Relaxed point defects in LuSc2NaIn2Se6 (Cmcm)

Each is one defect in a periodic cell, named by the atoms that it adds and removes. Nearby atoms may have rearranged, and its site needn't be the most stable one. Unless it was free, the lattice is the bulk crystal's, which may come from another functional.

Na in place of one Se atom (In12Lu6Na7Sc12Se35, charge -3), relaxed in r2SCAN+rVV10:
72
Lattice="-11.7864 0 0 -5.8932 10.2461 0 0 0 -14.9215" pbc="T T T"
Lu -11.857 6.892 -14.919
Se -11.831 2.43 -13.486
Se -9.867 5.597 -13.508
Se -5.894 5.866 -13.531
Se -15.767 9.026 -13.507
Se -8.015 9.125 -13.463
Se -4.076 2.274 -13.424
Se -13.832 5.671 -13.422
Se -11.902 9.349 -13.401
Na -7.004 1.773 -11.958
In -9.938 0.847 -11.535
In -7.55 4.84 -11.449
In -1.154 0.981 -11.209
In -4.054 4.353 -11.182
Na -11.866 4.564 -11.162
In -9.318 7.286 -11.223
In -13.474 8.031 -11.165
Na -5.901 8.002 -11.195
Na -4.151 0.117 -11.133
Se -13.826 5.675 -8.956
Se -15.727 9.094 -8.977
Se -7.979 2.29 -8.912
Se -3.934 2.264 -8.944
Se -11.85 2.433 -8.898
Se -9.885 5.639 -8.877
Se -5.94 5.811 -8.941
Se -7.973 9.105 -8.933
Se -11.814 9.217 -8.936
Sc -7.92 0.046 -7.475
Lu -0.054 0.021 -7.464
Lu -5.955 3.441 -7.463
Sc -15.742 6.881 -7.453
Sc -3.969 0.058 -7.395
Sc -9.838 3.429 -7.385
Sc -2.048 3.45 -7.4
Lu -11.849 6.864 -7.412
Sc -7.931 6.858 -7.429
Se -5.962 1.097 -5.873
Se -9.869 1.18 -5.869
Se -2.029 1.207 -5.856
Se -3.963 4.642 -5.883
Se -5.944 7.922 -5.895
Se -13.833 8.059 -5.881
Se -9.851 8.053 -5.867
Se -11.866 4.512 -5.841
Se -7.923 4.639 -5.844
Na -5.934 5.726 -3.753
Na -11.866 2.312 -3.726
In -7.892 2.333 -3.724
In -4.066 2.337 -3.733
In -13.768 5.781 -3.744
In -9.972 5.802 -3.722
In -15.853 9.143 -3.742
Na -11.846 9.135 -3.728
In -7.851 9.152 -3.706
Se -5.969 1.103 -1.614
Se -9.911 1.185 -1.62
Se -2.068 1.23 -1.586
Se -11.861 4.508 -1.567
Se -3.99 4.598 -1.599
Se -7.963 4.685 -1.638
Se -5.953 7.925 -1.605
Se -13.779 8.09 -1.591
Se -9.882 8.072 -1.573
Sc -4.011 0.077 -0.064
Sc -9.785 3.396 -0.068
Lu -6.042 3.461 -0.057
Sc -2.074 3.461 -0.052
Sc -15.72 6.864 -0.108
Lu -0.087 0.017 -0.022
Sc -7.995 0.118 -0.039
Sc -7.925 6.884 -0.043

Na in place of one Se atom (In12Lu6Na7Sc12Se35, charge +2, atomic moments summing to 0.4 μB), loosely relaxed in r2SCAN+rVV10:
72
Lattice="-11.7864 0 0 -5.8932 10.2461 0 0 0 -14.9215" pbc="T T T"
Sc -7.885 6.771 -14.892
Sc -3.904 6.779 -14.899
Se -7.948 2.201 -13.422
Se -3.88 2.204 -13.403
Se -13.714 5.452 -13.357
Se -9.833 5.45 -13.401
Se -5.89 5.705 -13.38
Se -15.692 9.016 -13.356
Se -7.881 9.001 -13.373
Se -11.79 9.128 -13.37
Na -11.701 2.986 -12.742
Na -5.898 1.155 -11.241
In -7.799 4.53 -11.189
In -3.962 4.533 -11.18
Na -5.892 7.923 -11.231
In -13.744 7.997 -11.215
In -9.822 7.993 -11.176
In -9.847 1.077 -11.026
In -1.906 1.117 -11.04
Na -11.811 5.339 -10.867
Se -15.692 9.104 -9.058
Se -7.887 9.112 -9.062
Se -7.905 2.226 -9.036
Se -3.884 2.228 -9.041
Se -11.781 2.432 -9.043
Se -9.759 5.685 -8.961
Se -5.891 5.786 -9.008
Se -11.784 9.179 -9.025
Se -13.827 5.686 -8.943
Lu -11.785 0.049 -7.49
Sc -3.924 0.01 -7.467
Sc -9.804 3.438 -7.454
Lu -5.897 3.428 -7.493
Sc -1.982 3.426 -7.457
Sc -7.853 6.84 -7.459
Sc -13.756 10.241 -7.468
Sc -15.725 6.853 -7.443
Lu -11.788 6.852 -7.431
Se -5.895 1.074 -5.944
Se -9.787 1.183 -5.942
Se -1.991 1.18 -5.936
Se -11.789 4.47 -5.92
Se -7.877 4.596 -5.921
Se -3.906 4.591 -5.92
Se -5.903 7.946 -5.935
Se -13.787 8.021 -5.897
Se -9.778 8.024 -5.909
Na -5.885 5.692 -3.857
In -7.812 2.23 -3.795
In -3.993 2.22 -3.792
In -13.684 5.689 -3.788
In -9.904 5.698 -3.793
In -15.751 9.108 -3.76
In -7.842 9.114 -3.769
Na -11.788 2.23 -3.745
Na -11.79 9.07 -3.697
Se -7.792 4.601 -1.663
Se -5.889 1.004 -1.552
Se -3.965 4.589 -1.623
Se -9.811 1.108 -1.544
Se -1.963 1.118 -1.513
Se -11.792 4.348 -1.486
Se -5.882 7.83 -1.541
Se -13.783 7.937 -1.526
Se -9.782 7.945 -1.523
Sc -9.601 3.428 -0.258
Sc -2.171 3.412 -0.208
Lu -5.893 10.102 -0.058
Lu -5.906 3.349 -0.003
Lu -11.784 6.762 -0.01
Sc -13.762 10.182 -0.008
Sc -9.811 10.195 0.001

Na in place of one Lu atom (In12Lu5Na7Sc12Se36, charge -2), relaxed in r2SCAN+rVV10:
72
Lattice="-11.7864 0 0 -5.8932 10.2461 0 0 0 -14.9215" pbc="T T T"
Lu -5.893 3.399 -14.904
Sc -15.723 6.869 -14.918
Se -7.89 2.222 -13.35
Se -3.897 2.223 -13.355
Se -13.779 5.659 -13.415
Se -9.796 5.664 -13.408
Se -5.897 5.746 -13.352
Se -11.783 9.193 -13.406
Se -11.782 2.479 -13.317
Se -15.635 9.021 -13.319
Se -7.942 9.019 -13.335
In -9.921 1.118 -11.324
In -1.842 1.116 -11.314
In -13.673 7.959 -11.311
In -9.871 7.956 -11.313
Na -5.891 1.111 -11.177
Na -11.782 4.606 -11.192
In -7.836 4.55 -11.175
In -3.925 4.552 -11.184
Na -5.891 8.006 -11.241
Se -7.892 2.236 -9.019
Se -3.899 2.239 -9.025
Se -11.783 2.356 -8.995
Se -13.771 5.643 -8.991
Se -9.803 5.646 -8.994
Se -5.888 5.763 -9.034
Se -15.688 9.069 -9.023
Se -7.883 9.068 -9.016
Se -11.785 9.187 -8.99
Sc -3.907 0.007 -7.463
Sc -9.807 3.409 -7.452
Lu -5.892 3.405 -7.477
Sc -1.976 3.397 -7.457
Sc -15.701 6.847 -7.47
Lu -11.784 6.84 -7.452
Sc -7.869 6.834 -7.476
Lu -17.674 10.244 -7.463
Sc -13.77 10.238 -7.465
Se -5.892 1.06 -5.939
Se -9.79 1.177 -5.91
Se -1.987 1.173 -5.907
Se -11.789 4.481 -5.895
Se -7.872 4.598 -5.933
Se -3.908 4.6 -5.936
Se -5.896 7.887 -5.934
Se -13.779 8.005 -5.903
Se -9.781 8.009 -5.91
Na -11.789 2.233 -3.69
Na -5.899 5.64 -3.73
In -13.75 5.691 -3.75
In -9.841 5.691 -3.747
Na -11.787 9.13 -3.749
In -7.807 2.287 -3.621
In -4.003 2.283 -3.613
In -15.837 9.132 -3.603
In -7.754 9.127 -3.611
Se -9.734 1.223 -1.59
Se -2.042 1.223 -1.608
Se -11.777 4.493 -1.577
Se -5.891 7.768 -1.61
Se -13.777 8.022 -1.575
Se -9.787 8.022 -1.578
Se -5.892 1.049 -1.524
Se -7.878 4.577 -1.52
Se -3.898 4.583 -1.512
Sc -3.844 0.005 -0.003
Na 0 0 0.001
Sc -9.824 3.389 -0.007
Sc -1.952 3.375 -0.009
Lu -11.784 6.84 -0.023
Sc -7.851 6.854 0
Sc -13.832 10.239 -0.001

Na in place of one Sc atom (In12Lu6Na7Sc11Se36, charge -2), relaxed in r2SCAN+rVV10:
72
Lattice="-11.7864 0 0 -5.8932 10.2461 0 0 0 -14.9215" pbc="T T T"
Sc -1.974 3.415 -14.911
Se -3.898 2.242 -13.356
Se -11.774 2.353 -13.361
Se -13.767 5.659 -13.36
Se -9.81 5.653 -13.412
Se -5.908 5.741 -13.409
Se -7.878 9.063 -13.418
Se -7.898 2.346 -13.319
Se -15.835 8.967 -13.275
Se -11.682 9.148 -13.311
In -9.817 1.083 -11.3
In -7.823 4.572 -11.305
In -9.834 7.947 -11.316
In -13.71 8.014 -11.306
Na -5.918 1.135 -11.241
In -1.889 1.105 -11.18
Na -11.759 4.573 -11.18
In -3.977 4.567 -11.189
Na -5.933 7.942 -11.194
Se -7.87 2.24 -9.019
Se -3.9 2.238 -9.029
Se -11.774 2.356 -9.03
Se -13.768 5.662 -9.019
Se -9.791 5.652 -8.988
Se -5.881 5.78 -8.996
Se -15.671 9.068 -9.005
Se -7.873 9.066 -8.993
Se -11.759 9.186 -9.014
Lu -11.764 0.004 -7.47
Sc -3.906 0.01 -7.461
Sc -9.794 3.418 -7.471
Lu -5.887 3.418 -7.465
Sc -1.972 3.417 -7.481
Sc -15.686 6.846 -7.455
Lu -11.78 6.839 -7.464
Sc -7.866 6.821 -7.457
Sc -13.745 10.24 -7.466
Se -5.873 1.07 -5.916
Se -9.773 1.184 -5.934
Se -1.972 1.183 -5.938
Se -11.781 4.47 -5.937
Se -7.873 4.59 -5.907
Se -3.891 4.603 -5.949
Se -5.888 7.9 -5.907
Se -13.76 8.008 -5.903
Se -9.786 8.014 -5.905
Na -11.832 2.307 -3.728
In -9.899 5.682 -3.738
Na -5.87 5.678 -3.748
Na -11.816 9.123 -3.686
In -7.806 9.151 -3.746
In -7.842 2.243 -3.624
In -3.947 2.304 -3.616
In -13.73 5.669 -3.616
In -15.735 9.162 -3.639
Se -9.935 1.279 -1.662
Se -5.785 1.111 -1.623
Se -7.869 4.595 -1.575
Se -13.789 7.898 -1.625
Se -5.885 7.893 -1.573
Se -9.781 8.015 -1.57
Se -1.982 1.186 -1.509
Se -11.796 4.51 -1.515
Se -3.908 4.593 -1.518
Lu -11.737 0.002 -0.007
Sc -3.927 0.009 -0.003
Sc -9.782 3.395 -0.011
Lu -5.907 3.375 -0.003
Sc -7.872 6.823 -0.016
Sc -15.678 6.865 -0.001
Lu -11.797 6.883 -0.009
Na -13.801 10.245 -0.011

Lu in place of one Se atom (In12Lu7Na6Sc12Se35, charge +1, atomic moments summing to 1.3 μB), loosely relaxed in r2SCAN+rVV10:
72
Lattice="-11.7864 0 0 -5.8932 10.2461 0 0 0 -14.9215" pbc="T T T"
Sc -3.848 0.037 -14.916
Sc -13.764 3.444 -14.908
Lu -5.964 3.39 -14.876
Se -15.574 9.079 -13.456
Se -3.925 2.245 -13.355
Se -11.712 2.42 -13.411
Se -13.745 5.672 -13.362
Se -9.744 5.745 -13.402
Se -7.841 9.095 -13.353
Se -11.758 9.238 -13.378
Lu -9.063 1.556 -13.252
Se -5.904 5.805 -13.35
In -7.8 4.124 -11.95
In -1.886 1.167 -11.276
Na -11.704 4.574 -11.195
In -13.656 7.968 -11.226
Na -5.705 1.123 -11.086
In -3.971 4.558 -11.147
In -9.828 7.916 -11.118
Na -5.977 7.892 -11.147
In -9.861 1.149 -10.448
Se -3.884 2.245 -8.997
Se -11.775 2.363 -8.972
Se -9.781 5.649 -9.009
Se -13.773 5.659 -9.008
Se -5.909 5.75 -9.022
Se -15.7 9.071 -8.988
Se -7.879 9.091 -9
Se -11.794 9.199 -8.977
Se -7.849 2.224 -8.907
Lu -5.878 3.435 -7.453
Lu -11.772 6.833 -7.466
Sc -7.874 6.823 -7.493
Sc -3.939 6.786 -7.473
Sc -3.913 0.015 -7.447
Sc -2.017 3.442 -7.443
Sc -9.786 3.48 -7.411
Sc -13.731 10.231 -7.372
Lu -5.916 10.231 -7.396
Se -5.881 1.08 -5.869
Se -9.798 1.205 -5.904
Se -1.996 1.204 -5.906
Se -11.801 4.488 -5.907
Se -7.867 4.613 -5.887
Se -3.916 4.596 -5.939
Se -5.879 7.881 -5.896
Se -13.801 7.978 -5.887
Se -9.775 8.022 -5.924
Na -11.82 2.3 -3.781
In -13.819 5.624 -3.797
In -9.858 5.767 -3.79
Na -11.741 9.083 -3.784
In -15.777 9.187 -3.802
In -7.813 2.307 -3.748
In -3.93 2.337 -3.662
Na -5.848 5.715 -3.726
In -7.819 9.133 -3.705
Se -11.93 4.587 -1.661
Se -13.744 7.819 -1.72
Se -5.783 1.105 -1.6
Se -1.925 1.217 -1.552
Se -7.787 4.717 -1.634
Se -5.838 7.935 -1.559
Se -3.964 4.556 -1.476
Se -9.767 8.062 -1.548
Se -9.612 1.284 -1.269
Sc -9.888 3.763 -0.293
Sc -13.541 9.976 -0.301
Sc -15.671 6.822 -0.015
Lu -11.776 6.855 -0.019
Sc -7.835 6.893 -0.044
Lu -5.889 10.236 -0.009

Lu in place of one Se atom (In12Lu7Na6Sc12Se35, charge +3), loosely relaxed in r2SCAN+rVV10:
72
Lattice="-11.7864 0 0 -5.8932 10.2461 0 0 0 -14.9215" pbc="T T T"
Sc -3.855 0.019 -14.914
Lu -5.922 3.433 -14.904
Sc -15.661 6.899 -14.862
Lu -11.743 6.855 -14.878
Se -11.694 2.45 -13.488
Se -9.669 5.392 -13.482
Se -3.913 2.253 -13.36
Se -13.74 5.673 -13.356
Se -7.827 9.087 -13.366
Se -11.758 9.256 -13.368
Se -15.522 9.404 -13.362
Se -5.863 5.796 -13.33
Lu -9.099 2.275 -12.85
In -1.888 1.137 -11.236
In -3.884 4.516 -11.222
In -9.832 7.877 -11.22
In -13.642 7.979 -11.233
Na -5.913 7.971 -11.227
Na -5.66 1.047 -11.112
Na -11.84 4.618 -11.149
In -7.622 4.489 -11.031
In -10.049 0.959 -10.419
Se -9.767 5.567 -9.075
Se -5.956 5.694 -9.108
Se -7.876 9.057 -9.052
Se -7.886 2.162 -8.979
Se -3.881 2.222 -9.023
Se -13.797 5.621 -9.017
Se -15.724 9.006 -8.982
Se -11.776 9.143 -9.029
Se -11.808 2.347 -8.924
Lu -5.887 3.355 -7.467
Sc -3.911 6.748 -7.466
Lu -11.787 6.799 -7.498
Sc -7.9 6.81 -7.501
Sc -9.797 10.226 -7.493
Sc -9.803 3.411 -7.389
Sc -2.035 3.407 -7.423
Sc -13.718 10.189 -7.414
Lu -5.961 10.2 -7.369
Se -9.789 7.987 -5.961
Se -5.865 1.018 -5.919
Se -9.776 1.133 -5.916
Se -2.032 1.168 -5.886
Se -11.807 4.476 -5.908
Se -7.87 4.583 -5.939
Se -3.943 4.57 -5.942
Se -5.897 7.818 -5.946
Se -13.796 7.951 -5.948
In -9.842 5.774 -3.884
Na -11.819 2.254 -3.818
In -7.735 2.294 -3.819
In -13.82 5.737 -3.813
Na -5.841 5.713 -3.769
In -15.761 9.107 -3.779
In -3.959 2.323 -3.69
Na -11.748 9.084 -3.726
In -7.814 9.098 -3.695
Se -11.971 4.625 -1.688
Se -7.734 4.702 -1.692
Se -5.801 1.126 -1.559
Se -9.724 1.197 -1.621
Se -13.722 7.977 -1.561
Se -1.951 1.223 -1.548
Se -3.937 4.648 -1.475
Se -5.815 7.929 -1.507
Se -9.748 8.017 -1.5
Sc -9.875 3.633 -0.633
Sc -13.638 10.213 -0.191
Lu -11.746 0.028 -0.037
Sc -2.043 3.464 -0.029
Sc -7.803 6.853 -0.005

Lu in place of one Se atom (In12Lu7Na6Sc12Se35, charge +5), loosely relaxed in r2SCAN+rVV10:
72
Lattice="-11.7864 0 0 -5.8932 10.2461 0 0 0 -14.9215" pbc="T T T"
Sc -15.653 6.754 -14.874
Lu -5.978 3.372 -14.802
Sc -13.721 10.124 -14.806
Se -7.423 9.363 -13.775
Se -13.658 5.549 -13.38
Se -9.765 5.652 -13.401
Se -11.697 9.202 -13.369
Lu -11.014 0.635 -13.293
Se -8.185 2.174 -13.322
Se -3.886 2.253 -13.311
Se -5.898 5.757 -13.31
Se -15.452 8.767 -13.094
Na -5.871 1.155 -11.168
In -7.832 4.601 -11.183
In -3.89 4.618 -11.21
In -13.474 7.854 -11.138
Na -5.869 7.869 -11.104
In -9.819 8.019 -11.073
In -1.769 1.276 -10.965
Na -11.776 4.808 -11.004
In -9.879 1.203 -10.556
Se -3.816 2.266 -9.083
Se -7.852 9.191 -9.061
Se -7.929 2.26 -9.03
Se -9.805 5.748 -8.964
Se -5.88 5.8 -9.01
Se -15.668 9.124 -9.038
Se -11.757 9.213 -8.965
Se -11.777 2.47 -8.933
Se -13.761 5.71 -8.918
Sc -3.914 0.076 -7.469
Lu -5.873 3.45 -7.52
Sc -7.845 6.85 -7.501
Sc -15.681 6.859 -7.462
Sc -7.871 0.007 -7.422
Lu -11.785 0.067 -7.434
Sc -13.781 3.5 -7.39
Sc -9.808 3.525 -7.372
Lu -11.794 6.898 -7.364
Se -5.918 1.116 -5.964
Se -3.919 4.633 -5.951
Se -9.803 1.231 -5.927
Se -2.025 1.233 -5.874
Se -11.79 4.548 -5.858
Se -7.852 4.611 -5.918
Se -5.88 7.945 -5.934
Se -9.709 8.092 -5.865
Se -13.832 8.069 -5.814
In -7.779 9.166 -4.187
Na -5.907 5.543 -3.958
In -7.865 2.247 -3.848
Na -11.875 2.425 -3.803
In -15.824 9.184 -3.814
In -4.281 2.435 -3.745
In -13.777 5.716 -3.681
In -9.866 5.751 -3.7
Na -11.801 9.14 -3.661
Se -2.351 1.513 -1.816
Se -5.781 7.32 -1.771
Se -7.844 4.547 -1.598
Se -6.045 1.08 -1.468
Se -11.801 4.436 -1.47
Se -4.002 4.558 -1.487
Se -13.808 8.018 -1.53
Se -9.614 8.119 -1.515
Lu -6.574 9.768 -1.439
Se -10.27 1.076 -0.975
Sc -3.98 0.136 -0.059
Sc -2.193 3.512 -0.091
Sc -9.68 3.623 -0.134
Sc -7.775 6.764 -0.01
Lu -11.724 6.867 -0.032

Lu in place of one Se atom (In12Lu7Na6Sc12Se35, charge -1), loosely relaxed in r2SCAN+rVV10:
72
Lattice="-11.7864 0 0 -5.8932 10.2461 0 0 0 -14.9215" pbc="T T T"
Sc -8.017 0.13 -14.906
Lu -6.108 3.456 -14.907
Lu -11.92 6.925 -14.907
Se -5.96 5.912 -13.574
Se -11.855 2.432 -13.5
Se -9.902 5.628 -13.518
Se -15.839 9.024 -13.545
Se -8.018 9.11 -13.494
Se -13.895 5.698 -13.419
Se -4.198 2.246 -13.274
Se -11.957 9.432 -13.26
Lu -6.837 1.713 -11.74
In -9.823 0.768 -11.561
In -7.479 4.755 -11.532
In -1.005 0.971 -11.185
Na -11.822 4.55 -11.189
In -9.209 7.184 -11.202
Na -5.883 7.975 -11.202
In -4.063 4.442 -11.134
In -13.645 8.054 -11.144
Na -9.762 10.186 -11.136
Se -7.882 2.259 -9.077
Se -11.785 9.216 -9.055
Se -3.914 2.243 -9.027
Se -13.823 5.681 -9.007
Se -5.932 5.805 -8.956
Se -15.727 9.093 -8.992
Se -11.805 2.433 -8.92
Se -9.84 5.624 -8.895
Se -7.924 9.076 -8.934
Sc -7.878 0.006 -7.539
Lu -5.908 3.434 -7.501
Sc -2.026 3.45 -7.45
Sc -15.728 6.868 -7.461
Lu -11.833 6.868 -7.47
Sc -3.95 0.036 -7.44
Lu -0.031 0.024 -7.446
Sc -9.832 3.439 -7.417
Sc -7.907 6.841 -7.408
Se -5.949 1.087 -5.946
Se -9.792 1.192 -5.946
Se -2.029 1.219 -5.893
Se -11.834 4.517 -5.887
Se -7.903 4.59 -5.888
Se -3.939 4.615 -5.918
Se -5.924 7.926 -5.879
Se -9.849 8.044 -5.893
Se -13.8 8.056 -5.921
In -7.872 2.305 -3.76
Na -5.938 5.689 -3.765
In -9.971 5.774 -3.756
In -15.801 9.164 -3.789
Na -11.865 9.168 -3.75
In -7.911 9.177 -3.776
Na -11.885 2.343 -3.732
In -4.098 2.306 -3.727
In -13.811 5.773 -3.72
Se -5.98 7.934 -1.675
Se -6.008 1.119 -1.569
Se -9.893 1.237 -1.59
Se -2.139 1.26 -1.552
Se -11.937 4.58 -1.556
Se -7.992 4.64 -1.627
Se -4.045 4.566 -1.562
Se -13.808 8.121 -1.572
Se -9.952 8.095 -1.569
Lu -0.133 0.023 -0.089
Sc -9.902 3.467 -0.111
Sc -7.983 6.908 -0.122
Sc -3.976 6.872 -0.142
Sc -4.067 0.088 -0.021
Sc -2.111 3.491 -0.029

Lu in place of one Se atom (In12Lu7Na6Sc12Se35, charge -3), relaxed in r2SCAN+rVV10:
72
Lattice="-11.7864 0 0 -5.8932 10.2461 0 0 0 -14.9215" pbc="T T T"
Lu -6.059 3.46 -14.81
Se -9.855 5.641 -13.587
Se -15.52 9.353 -13.582
Se -7.99 9.164 -13.481
Se -11.957 9.538 -13.525
Se -4.005 2.31 -13.412
Se -11.762 2.437 -13.427
Se -13.807 5.751 -13.419
Se -5.892 5.926 -13.404
Lu -7.858 1.345 -12.408
In -7.805 4.62 -11.64
In -1.515 0.876 -11.197
Na -11.833 4.535 -11.179
In -9.526 7.293 -11.246
In -13.027 7.972 -11.2
Na -4.519 0.334 -11.102
In -10.447 0.571 -11.098
In -3.924 4.402 -11.124
Na -6.142 7.863 -11.116
Se -7.898 2.208 -9.026
Se -5.927 5.747 -9.007
Se -3.906 2.251 -8.904
Se -11.809 2.403 -8.942
Se -9.86 5.628 -8.877
Se -13.776 5.657 -8.937
Se -15.626 9.038 -8.945
Se -7.98 9.088 -8.927
Se -11.758 9.212 -8.841
Lu -5.945 3.409 -7.489
Sc -7.9 6.829 -7.457
Sc -3.945 6.816 -7.466
Lu -5.907 10.231 -7.511
Sc -7.864 0.025 -7.416
Sc -9.801 3.398 -7.448
Sc -2.006 3.43 -7.404
Lu -11.806 6.833 -7.369
Sc -3.918 0.033 -7.332
Se -9.826 1.17 -5.912
Se -1.949 1.178 -5.859
Se -7.901 4.615 -5.898
Se -3.961 4.614 -5.915
Se -5.924 7.893 -5.919
Se -13.812 8.012 -5.857
Se -5.912 1.112 -5.83
Se -11.801 4.47 -5.848
Se -9.791 8.011 -5.826
Na -11.877 2.345 -3.759
In -7.883 2.37 -3.786
Na -11.789 9.14 -3.774
In -15.848 9.153 -3.809
In -3.937 2.42 -3.7
In -13.801 5.654 -3.717
In -9.908 5.721 -3.7
Na -5.901 5.721 -3.724
In -7.799 9.185 -3.718
Se -9.968 1.283 -1.775
Se -5.859 1.264 -1.702
Se -13.791 7.992 -1.716
Se -2.008 1.284 -1.605
Se -7.885 4.676 -1.587
Se -5.903 7.972 -1.56
Se -9.84 8.108 -1.581
Se -11.85 4.586 -1.548
Se -4.019 4.648 -1.505
Sc -7.925 0.119 -0.483
Sc -3.959 0.151 -0.097
Sc -9.796 3.412 -0.119
Sc -7.899 6.931 -0.06
Lu -11.826 0.095 -0.015
Sc -2.029 3.501 -0.014
Sc -15.696 6.929 -0.012
Lu -11.86 6.972 -0.031

Lu in place of one Se atom (In12Lu7Na6Sc12Se35, charge +2, atomic moments summing to 0.7 μB), loosely relaxed in r2SCAN+rVV10:
72
Lattice="-11.7864 0 0 -5.8932 10.2461 0 0 0 -14.9215" pbc="T T T"
Sc -3.851 0.028 -14.911
Lu -5.954 3.402 -14.914
Sc -2.023 3.446 -14.9
Lu -11.782 6.853 -14.919
Se -3.942 2.247 -13.353
Se -11.675 2.435 -13.397
Se -13.763 5.666 -13.359
Se -9.744 5.692 -13.407
Se -5.911 5.788 -13.369
Se -15.572 9.103 -13.442
Se -7.842 9.092 -13.35
Se -11.765 9.242 -13.385
Lu -9.095 1.547 -13.229
In -7.771 4.209 -11.853
In -1.897 1.162 -11.224
Na -11.734 4.597 -11.166
In -13.647 7.969 -11.199
Na -5.691 1.11 -11.078
In -3.958 4.556 -11.125
In -9.834 7.916 -11.114
Na -5.974 7.893 -11.143
In -9.827 1.132 -10.408
Se -3.883 2.248 -8.994
Se -11.769 2.353 -8.983
Se -9.776 5.643 -9.022
Se -13.776 5.658 -9.008
Se -5.905 5.748 -9.025
Se -15.704 9.064 -8.987
Se -7.883 9.089 -9.009
Se -11.794 9.199 -8.977
Se -7.836 2.229 -8.904
Lu -11.768 6.831 -7.473
Sc -7.872 6.821 -7.497
Sc -3.935 6.785 -7.468
Sc -3.912 0.014 -7.448
Lu -5.871 3.442 -7.44
Sc -2.01 3.436 -7.446
Sc -9.781 3.477 -7.415
Sc -13.727 10.232 -7.37
Lu -5.927 10.225 -7.393
Se -5.876 1.081 -5.866
Se -9.8 1.2 -5.915
Se -1.998 1.202 -5.904
Se -11.796 4.483 -5.916
Se -7.869 4.616 -5.885
Se -3.903 4.597 -5.932
Se -5.881 7.878 -5.895
Se -13.797 7.978 -5.888
Se -9.772 8.018 -5.928
Na -11.82 2.295 -3.791
In -7.824 2.298 -3.779
In -13.791 5.636 -3.824
In -9.864 5.774 -3.828
Na -11.741 9.075 -3.789
In -15.78 9.188 -3.826
In -3.924 2.326 -3.702
Na -5.844 5.719 -3.738
In -7.826 9.13 -3.724
Se -13.762 7.81 -1.698
Se -5.78 1.112 -1.609
Se -11.943 4.576 -1.646
Se -7.784 4.721 -1.649
Se -5.834 7.929 -1.553
Se -1.935 1.229 -1.541
Se -3.946 4.564 -1.485
Se -9.78 8.053 -1.535
Se -9.616 1.286 -1.262
Sc -9.883 3.777 -0.365
Sc -13.52 9.989 -0.327
Sc -15.684 6.818 -0.009
Sc -7.838 6.903 -0.037
Lu -5.911 10.233 -0.032

Lu in place of one Se atom (In12Lu7Na6Sc12Se35, charge +4, atomic moments summing to 0.4 μB), relaxed in r2SCAN+rVV10:
72
Lattice="-11.7864 0 0 -5.8932 10.2461 0 0 0 -14.9215" pbc="T T T"
Sc -15.647 6.752 -14.855
Lu -5.973 3.364 -14.784
Sc -13.75 10.143 -14.805
Se -7.444 9.366 -13.795
Lu -11.08 0.771 -13.36
Se -13.653 5.613 -13.351
Se -9.769 5.712 -13.367
Se -11.7 9.206 -13.368
Se -8.152 2.17 -13.305
Se -3.874 2.224 -13.278
Se -5.91 5.765 -13.3
Se -15.506 8.826 -13.14
Na -5.873 1.145 -11.175
In -7.83 4.599 -11.202
In -3.898 4.626 -11.203
In -13.515 7.884 -11.187
In -1.809 1.294 -11.06
Na -11.742 4.705 -11.117
Na -5.865 7.912 -11.123
In -9.805 8.043 -11.076
In -9.894 1.201 -10.593
Se -3.822 2.266 -9.071
Se -7.93 2.255 -9.035
Se -9.805 5.745 -8.972
Se -5.882 5.805 -9.023
Se -15.678 9.122 -9.027
Se -11.751 9.211 -8.96
Se -7.854 9.168 -9.03
Se -11.79 2.458 -8.933
Se -13.754 5.71 -8.937
Sc -3.908 0.069 -7.467
Lu -5.871 3.448 -7.524
Sc -15.677 6.846 -7.474
Sc -7.847 6.851 -7.507
Sc -7.867 0.007 -7.426
Lu -11.793 0.063 -7.435
Sc -13.778 3.509 -7.398
Sc -9.82 3.518 -7.383
Lu -11.793 6.89 -7.378
Se -5.916 1.113 -5.956
Se -3.918 4.632 -5.96
Se -9.802 1.226 -5.926
Se -2.024 1.243 -5.867
Se -11.788 4.553 -5.853
Se -7.86 4.602 -5.932
Se -5.879 7.928 -5.938
Se -9.72 8.082 -5.853
Se -13.828 8.062 -5.826
In -7.769 9.168 -4.198
Na -5.918 5.503 -3.946
In -7.874 2.249 -3.814
Na -11.849 2.428 -3.792
In -15.819 9.153 -3.813
In -4.276 2.455 -3.693
In -9.839 5.727 -3.668
Na -11.795 9.137 -3.668
In -13.806 5.697 -3.641
Se -2.316 1.515 -1.8
Se -5.782 7.28 -1.774
Se -6.024 1.075 -1.471
Se -11.81 4.485 -1.502
Se -7.881 4.506 -1.532
Se -13.809 8.022 -1.532
Se -9.624 8.111 -1.531
Se -3.951 4.533 -1.408
Lu -6.527 9.763 -1.441
Se -10.192 1.072 -1.07
Sc -3.959 0.123 -0.058
Sc -2.076 3.49 -0.003
Sc -9.789 3.603 -0.038
Sc -7.795 6.752 -0.01
Lu -11.721 6.891 -0.034
